Relaxed structures: amorphous Ti78Nb22 oxide

A learned potential made each cell by melting and quenching, and DFT then relaxed it at 0 K.

A cell of the glass, with its volume free (Nb8O70Ti25), relaxed in r2SCAN+rVV10:
103
Lattice="10.6342 0 0 0 10.6342 0 0 0 10.6342" pbc="T T T"
O 10.193 7.128 0.071
Ti 5.626 6.085 0.334
O 4.351 3.276 0.425
O 7.297 9.592 0.359
O 6.357 1.832 0.528
Nb 2.417 3.147 0.472
Ti 8.753 8.224 0.613
O 9.729 1.168 0.665
O 6.76 4.587 0.692
Ti 3.612 8.397 0.902
O 2.198 9.801 0.99
Ti 8.069 1.558 1.242
O 5.408 7.808 1.194
O 9.53 5.017 1.427
O 1.86 4.591 1.503
O 9.814 9.253 1.582
O 4.543 9.987 1.84
O 2.192 1.797 1.866
Ti 5.748 3.369 1.85
O 4.826 5.273 1.925
Ti 6.38 9.328 2.157
O 7.69 7.792 2.338
O 7.748 0.132 2.439
O 7.744 2.821 2.506
Ti 0.375 5.005 2.544
O 2.953 7.503 2.487
O 4.718 1.867 2.558
Nb 3.111 0.345 2.669
Ti 9.429 10.095 3.19
Ti 3.919 6.155 3.287
O 10.531 0.848 3.446
O 0.201 3.577 3.541
O 0.712 6.494 3.497
O 2.071 9.672 3.575
O 5.837 3.719 3.72
Ti 7.268 6.708 3.848
O 8.164 5.132 3.93
O 6.108 9.339 3.906
O 3.074 4.779 4.075
Ti 1.523 8 4.181
O 10.243 8.684 4.161
O 5.437 6.567 4.327
Ti 5.097 2.126 4.387
Ti 7.771 3.415 4.424
O 3.689 0.743 4.48
Ti 0.201 2.119 4.681
O 8.41 10.073 4.841
O 6.634 1.37 4.855
O 2.023 2.573 5.045
O 3.019 7.22 5.033
O 9.166 2.565 5.225
O 7.932 7.52 5.209
Ti 6.494 10.198 5.593
Ti 2.789 4.131 5.733
O 4.292 2.866 5.9
Nb 9.325 8.695 5.928
O 1.254 0.535 5.999
O 6.881 3.873 6.065
Ti 4.518 7.102 6.164
O 0.799 8.326 6.157
O 5.161 8.787 6.193
Nb 3.026 1.29 6.449
O 1.207 4.649 6.514
O 4.923 0.416 6.726
O 4.062 5.202 6.919
O 6.245 6.471 6.959
O 7.442 9.596 7.033
O 9.854 10.04 7.147
Ti 0.994 9.784 7.272
O 9.189 7.221 7.423
Nb 5.966 4.484 7.511
O 2.401 2.591 7.592
O 3.732 7.639 7.791
O 2.851 10.335 7.768
O 10.223 2.852 7.932
Ti 4.657 9.479 7.97
Nb 0.96 4.178 8.331
Ti 7.444 7.023 8.285
O 5.506 2.939 8.511
O 7.534 5.075 8.495
O 1.447 6.235 8.458
O 6.15 8.349 8.746
O 8.309 0.804 8.944
Ti 3.302 6.146 8.919
O 0.717 0.486 9.014
Ti 10.562 7.306 8.954
O 1.074 8.729 8.964
O 5.622 0.157 9.122
O 10.042 5.155 9.141
Ti 7.372 9.863 9.128
O 5.145 5.588 9.276
O 8.778 8.59 9.313
Nb 9.913 1.642 9.38
O 2.659 4.355 9.386
Ti 5.06 1.803 9.835
O 3.745 9.212 9.797
Ti 2.247 10.316 9.87
O 3.218 1.296 10.043
O 0.815 2.924 10.113
O 8.586 3.073 10.27
Nb 8.618 4.891 10.443
O 7.484 6.679 10.373
O 3.433 6.768 10.605

A cell of the glass, with its volume free (Nb8O70Ti25), relaxed in r2SCAN+rVV10:
103
Lattice="10.5954 0 0 0 10.5954 0 0 0 10.5954" pbc="T T T"
Ti 2.452 6.953 0.243
O 3.422 0.245 0.511
Nb 5.33 1.869 0.735
O 5.307 5.132 0.833
O 10.527 9.474 0.767
O 9.45 1.458 0.851
O 0.64 6.484 0.897
O 5.89 8.34 0.919
O 6.806 2.95 1.095
O 2.425 4.776 1.142
Ti 7.363 4.716 1.233
Ti 9.812 7.492 1.212
Ti 1.765 10.4 1.346
O 5.989 0.239 1.463
O 3.981 2.553 1.806
O 0.272 3.594 1.841
O 3.356 7.057 1.809
O 8.794 6.202 1.94
O 1.503 1.351 2.196
Nb 2.137 3.247 2.19
Ti 4.933 6.37 2.355
Ti 6.274 9.296 2.524
Nb 9.448 2.147 2.637
O 6.69 5.638 2.706
O 2.318 9.334 2.664
O 8.488 3.899 2.754
O 10.444 8.213 2.842
O 7.955 8.9 2.778
O 7.623 1.596 3.228
O 9.731 0.256 3.284
O 5.284 7.962 3.445
O 4.3 5.356 3.734
Ti 8.345 5.535 3.786
Ti 1.511 8.152 3.823
O 1.201 6.333 3.867
O 2.132 3.802 4.04
Ti 9.357 9.304 3.98
O 10.474 2.446 4.202
O 5.722 10.296 4.158
Ti 6.48 1.402 4.542
O 5.376 2.902 4.536
Ti 2.645 5.558 4.616
O 8.979 7.12 4.704
O 3.102 7.626 4.812
Ti 4.425 8.955 4.908
O 9.644 4.781 5.03
O 0.48 9.036 5.058
O 6.982 5.328 5.179
O 3.28 10.325 5.241
Ti 0.481 3.332 5.612
Nb 5.432 4.409 5.624
O 8.315 9.694 5.648
O 7.625 1.728 5.882
O 10.491 0.509 6.233
O 3.683 5.08 6.156
O 1.125 5.145 6.274
Nb 9.73 6.303 6.272
O 5.454 8.53 6.433
O 1.898 2.313 6.513
Ti 3.091 0.913 6.647
O 4.924 1.189 6.754
O 9.747 2.91 6.803
Ti 7.234 9.023 6.956
Ti 0.457 9.408 6.953
Nb 8.951 1.027 7.095
O 8.24 7.441 7.112
O 0.326 7.514 7.071
O 5.776 3.598 7.243
O 3.068 7.168 7.499
O 2.078 9.954 7.543
O 7.212 0.09 7.78
O 8.997 5.301 7.837
Ti 2.295 5.498 7.764
O 5.78 6.068 7.981
Ti 6.015 1.864 8.135
Ti 4.665 7.591 8.147
O 9.673 9.855 8.217
O 7.785 2.468 8.454
O 3.111 1.327 8.594
O 3.468 4.404 8.623
Ti 9.265 3.607 8.679
O 0.65 3.857 8.669
O 6.702 8.245 8.828
O 10.038 1.658 8.852
Ti 7.888 6.673 8.882
Ti 1.434 2.111 8.986
O 4.487 9.244 9.02
O 1.562 5.944 9.414
Nb 5.119 4.952 9.459
Ti 2.942 10.177 9.461
O 5.667 0.747 9.671
O 5.258 3.005 9.652
O 4.136 6.669 9.8
O 1.171 0.385 9.928
O 7.181 5.236 9.923
O 8.994 7.361 10.035
Nb 9.684 0.047 10.181
Ti 6.189 9.538 10.163
O 9.473 4.239 10.399
O 2.202 8.655 10.363
O 7.963 9.981 10.377
O 1.744 2.824 10.558
Ti 0.741 4.529 10.585

A cell of the glass, with its volume free (Nb6O65Ti25), relaxed in r2SCAN+rVV10:
96
Lattice="10.4314 0 0 0 10.4314 0 0 0 10.4314" pbc="T T T"
Ti 3.461 10.094 0.02
Ti 7.216 10.327 0.369
O 8.543 3.388 0.509
O 9.266 0.793 0.794
Ti 2.138 2.225 0.85
O 4.922 6.766 0.994
O 6.686 1.532 1.059
O 4.006 1.417 1.175
O 5.511 3.873 1.215
Ti 0.55 7.363 1.256
O 1.91 0.345 1.388
O 2.246 6.875 1.824
O 3.897 9.195 1.779
Nb 7.406 3.1 1.916
O 7.289 9.345 1.9
Ti 0.078 0.293 2.009
O 0.07 8.911 1.954
O 2.556 3.771 2.064
O 0.733 2.177 2.228
O 9.868 6.312 2.186
Ti 3.917 7.282 2.368
Ti 4.331 3.822 2.678
Ti 3.728 0.352 2.775
O 7.458 4.967 2.947
O 8.305 2.151 3.236
O 4.59 5.447 3.348
O 5.905 3.099 3.56
Ti 6.843 8.874 3.559
O 5.321 0.262 3.726
O 3.587 2.203 3.718
Nb 1.273 3.354 3.657
O 10.141 4.246 3.749
Ti 9.019 5.782 3.701
O 5.208 7.991 3.722
O 10.084 0.401 3.827
O 8.096 7.533 4.079
O 2.493 10.246 4.08
O 2.761 7.374 4.508
Ti 6.313 4.803 4.643
O 2.269 4.725 4.663
Ti 5.139 1.791 4.821
O 7.779 9.809 4.802
Ti 8.594 1.294 4.885
O 1.253 2.111 5.031
O 10.111 6.509 5.188
O 0.58 8.677 5.166
Nb 1.106 0.141 5.259
O 8.002 4.82 5.348
Ti 4.458 7.331 5.412
Ti 9.17 8.499 5.467
O 6.853 1.675 5.611
O 5.924 6.271 5.564
O 4.851 3.785 5.659
Ti 1.449 6.807 5.673
O 9.23 2.588 5.905
O 9.582 0.03 6.242
Ti 3.186 4.363 6.194
O 4.583 1.239 6.504
O 4.781 8.693 6.471
O 3.468 6.086 6.593
O 1.894 0.318 6.931
Ti 8.674 4.055 6.948
O 1.237 5.015 7.028
O 1.569 7.758 7.303
O 8.902 8.31 7.271
Ti 6.423 1.667 7.531
O 2.692 3.012 7.538
O 6.778 10.198 7.523
O 7.167 3.375 7.57
Ti 3.244 1.064 7.858
O 8.858 5.719 7.905
Ti 5.512 8.993 8.144
Ti 8.843 10.217 8.082
O 9.982 3.402 8.291
O 6.586 7.52 8.454
O 3.776 9.823 8.533
Nb 1.393 4.016 8.611
O 10.228 0.64 8.812
O 5.077 1.911 8.8
O 7.878 1.347 8.917
Nb 2.377 7.389 8.921
O 4.23 7.369 8.94
Nb 8.607 7.144 9.025
O 5.35 4.795 9.116
O 1.857 5.679 9.492
O 2.541 1.115 9.604
O 8.332 9.207 9.608
Ti 9.492 2.081 9.761
Ti 5.755 6.408 9.826
O 10.29 7.267 9.912
Ti 4.838 3.308 9.98
O 3.095 3.541 10.016
O 5.597 9.751 10.102
O 0.742 2.909 10.231
O 2.128 8.693 10.226
O 7.542 6.338 10.361
